Relaxed structures from a DFT study of one Pt atom on free-standing monolayer h-BN with a four-atom hole (one B and its three neighbours)

They can include metastable forms and reference structures, such as a clean host or a free molecule. Learned potentials proposed many of the starting structures, and made any amorphous part.

A slab (B35N33Pt), relaxed in r2SCAN+rVV10:
69
Lattice="14.9964 0 0 -7.4982 12.9873 0 0 0 14" pbc="T T F"
B 9.998 0.003 0.032
B 12.529 0.076 0.035
N 2.31 1.312 0.03
N 4.901 1.401 0.028
N 7.436 1.424 0.027
N 9.955 1.446 0.028
N 12.449 1.508 0.03
B 1.046 2.066 0.032
B 3.617 2.08 0.03
B 6.17 2.131 0.027
B 13.762 2.125 0.033
B 8.693 2.15 0.026
B 11.191 2.194 0.028
N 1.171 3.522 0.035
N 3.664 3.535 0.032
N -1.277 3.573 0.032
N 6.181 3.574 0.027
N 8.693 3.594 0.024
N 11.197 3.622 0.026
B -0.042 4.307 0.034
B 2.429 4.269 0.035
B 4.927 4.283 0.03
B 7.439 4.305 0.025
B 9.944 4.325 0.024
B 12.462 4.309 0.028
N -0.024 5.749 0.034
N 2.462 5.73 0.036
N 4.954 5.738 0.032
N 7.455 5.75 0.025
N -2.524 5.754 0.027
N 9.961 5.761 0.023
B -1.273 6.476 0.03
B 1.228 6.476 0.036
B 3.716 6.475 0.035
B 6.209 6.476 0.029
B 8.712 6.471 0.023
B 11.219 6.476 0.024
N -3.769 7.921 0.023
N -1.262 7.919 0.029
N 1.245 7.926 0.036
N 3.747 7.933 0.037
N 6.239 7.929 0.031
N 8.734 7.911 0.023
B -2.514 8.635 0.025
B -0.007 8.646 0.032
B 7.503 8.643 0.028
B 9.974 8.641 0.023
B 2.501 8.66 0.037
B 5.006 8.678 0.036
N -5.017 10.093 0.024
N -2.511 10.078 0.025
N -0.003 10.092 0.031
N 2.519 10.111 0.037
N 5.049 10.138 0.038
N 7.55 10.093 0.03
B -3.76 10.785 0.024
B -1.262 10.805 0.028
B 1.255 10.819 0.034
B 3.785 10.847 0.038
B -6.222 10.889 0.028
B 6.333 10.868 0.036
N -3.832 12.225 0.026
N -1.295 12.247 0.027
N 1.237 12.263 0.032
N 3.782 12.296 0.036
B -5.157 12.821 0.029
Pt 7.031 12.79 0.036
B -2.57 12.951 0.027
B -0.034 12.969 0.029

A slab (B35N33Pt), relaxed in r2SCAN+rVV10:
69
Lattice="14.9964 0 0 -7.4982 12.9873 0 0 0 14" pbc="T T F"
B 4.955 0.023 0.019
B 7.492 0.003 0.018
B 2.421 0.095 0.02
N 12.649 1.338 0.02
N 7.519 1.445 0.017
N 10.057 1.423 0.018
N 2.497 1.528 0.016
N 4.996 1.467 0.016
B -1.083 2.095 0.021
B 11.34 2.103 0.019
B 1.185 2.152 0.016
B 3.758 2.213 0.015
B 6.26 2.17 0.016
B 8.786 2.151 0.017
N -1.211 3.549 0.019
N 1.235 3.599 0.017
N 3.756 3.642 0.015
N 6.261 3.614 0.015
N 8.774 3.594 0.017
N 11.292 3.558 0.019
B -2.47 4.293 0.02
B 0.001 4.334 0.019
B 2.492 4.332 0.016
B 5.009 4.345 0.015
B 7.516 4.324 0.016
B 10.029 4.304 0.019
N -2.502 5.753 0.021
N -0.016 5.774 0.019
N 2.483 5.777 0.017
N 4.994 5.78 0.015
N 7.5 5.769 0.017
N 10.003 5.758 0.02
B -1.269 6.5 0.021
B 1.233 6.5 0.019
B 3.737 6.498 0.016
B 6.243 6.49 0.016
B 8.747 6.494 0.019
B 11.24 6.496 0.021
N -1.285 7.949 0.022
N 1.222 7.943 0.019
N 3.73 7.943 0.017
N 6.221 7.928 0.018
N 8.718 7.946 0.021
N -3.786 7.953 0.023
B -2.542 8.682 0.022
B -0.033 8.669 0.021
B 2.475 8.658 0.018
B 4.983 8.662 0.017
B 7.453 8.657 0.02
B 9.95 8.696 0.023
N -2.559 10.133 0.023
N -0.036 10.115 0.021
N 2.474 10.101 0.019
N 4.98 10.114 0.017
N 7.408 10.103 0.022
N -5.089 10.156 0.024
B -1.295 10.841 0.021
B 1.223 10.827 0.02
B 3.724 10.808 0.018
B -3.826 10.868 0.023
B 6.189 10.905 0.019
B 8.623 10.88 0.024
N 3.795 12.248 0.019
N -3.826 12.317 0.021
N -1.279 12.285 0.02
N 1.256 12.269 0.019
Pt -7.077 12.793 0.022
B 5.12 12.848 0.02
B 2.532 12.974 0.019

A slab (B35N33Pt), relaxed in r2SCAN+rVV10:
69
Lattice="14.9964 0 0 -7.4982 12.9873 0 0 0 14" pbc="T T F"
B 7.496 0 7
B 10.04 0.019 6.999
B 12.583 0.084 6.998
N 2.33 1.346 7
N 4.928 1.422 7
N 7.472 1.442 7
N 10.002 1.462 7
N 12.514 1.521 7
B 1.066 2.109 6.999
B 3.644 2.105 7
B 6.203 2.147 7
B -1.174 2.161 6.999
B 8.735 2.164 7
B 11.246 2.205 7
N -1.24 3.605 6.999
N 1.203 3.559 6.998
N 3.695 3.558 7
N 6.215 3.589 7.001
N 8.732 3.607 7.001
N 11.239 3.635 7.001
B -2.498 4.333 7
B -0.009 4.343 6.999
B 2.463 4.297 6.999
B 4.96 4.299 7
B 7.475 4.316 7.001
B 9.984 4.336 7.001
N -2.492 5.778 7
N 0.006 5.781 6.999
N 2.492 5.755 6.999
N 4.984 5.751 7
N 7.489 5.76 7.001
N 9.997 5.773 7.002
B -3.746 6.496 7.001
B -1.243 6.504 7
B 1.26 6.503 6.999
B 3.747 6.493 6.999
B 6.241 6.484 7
B 8.746 6.479 7.001
N -3.741 7.941 7.002
N -1.234 7.947 7
N 3.775 7.949 6.999
N 6.267 7.932 7
N 8.767 7.917 7.002
N 1.274 7.951 6.999
B 7.532 8.637 7.001
B -4.996 8.658 7.002
B -2.488 8.66 7.001
B 0.021 8.671 7
B 2.532 8.682 6.999
B 5.035 8.686 6.999
N -4.997 10.112 7.002
N -2.489 10.104 7.001
N 0.024 10.116 7
N 2.55 10.131 6.999
N 5.077 10.144 6.999
N 7.573 10.078 7
B -3.742 10.81 7.002
B -1.237 10.828 7
B 1.286 10.841 6.999
B -6.215 10.891 7.001
B 3.818 10.863 6.998
B 6.363 10.856 6.999
N -3.815 12.251 7.001
N -1.269 12.27 7
N 1.273 12.284 6.999
N 3.825 12.313 6.998
Pt 7.085 12.749 6.998
B -5.14 12.858 7.001
B -2.547 12.973 7.001
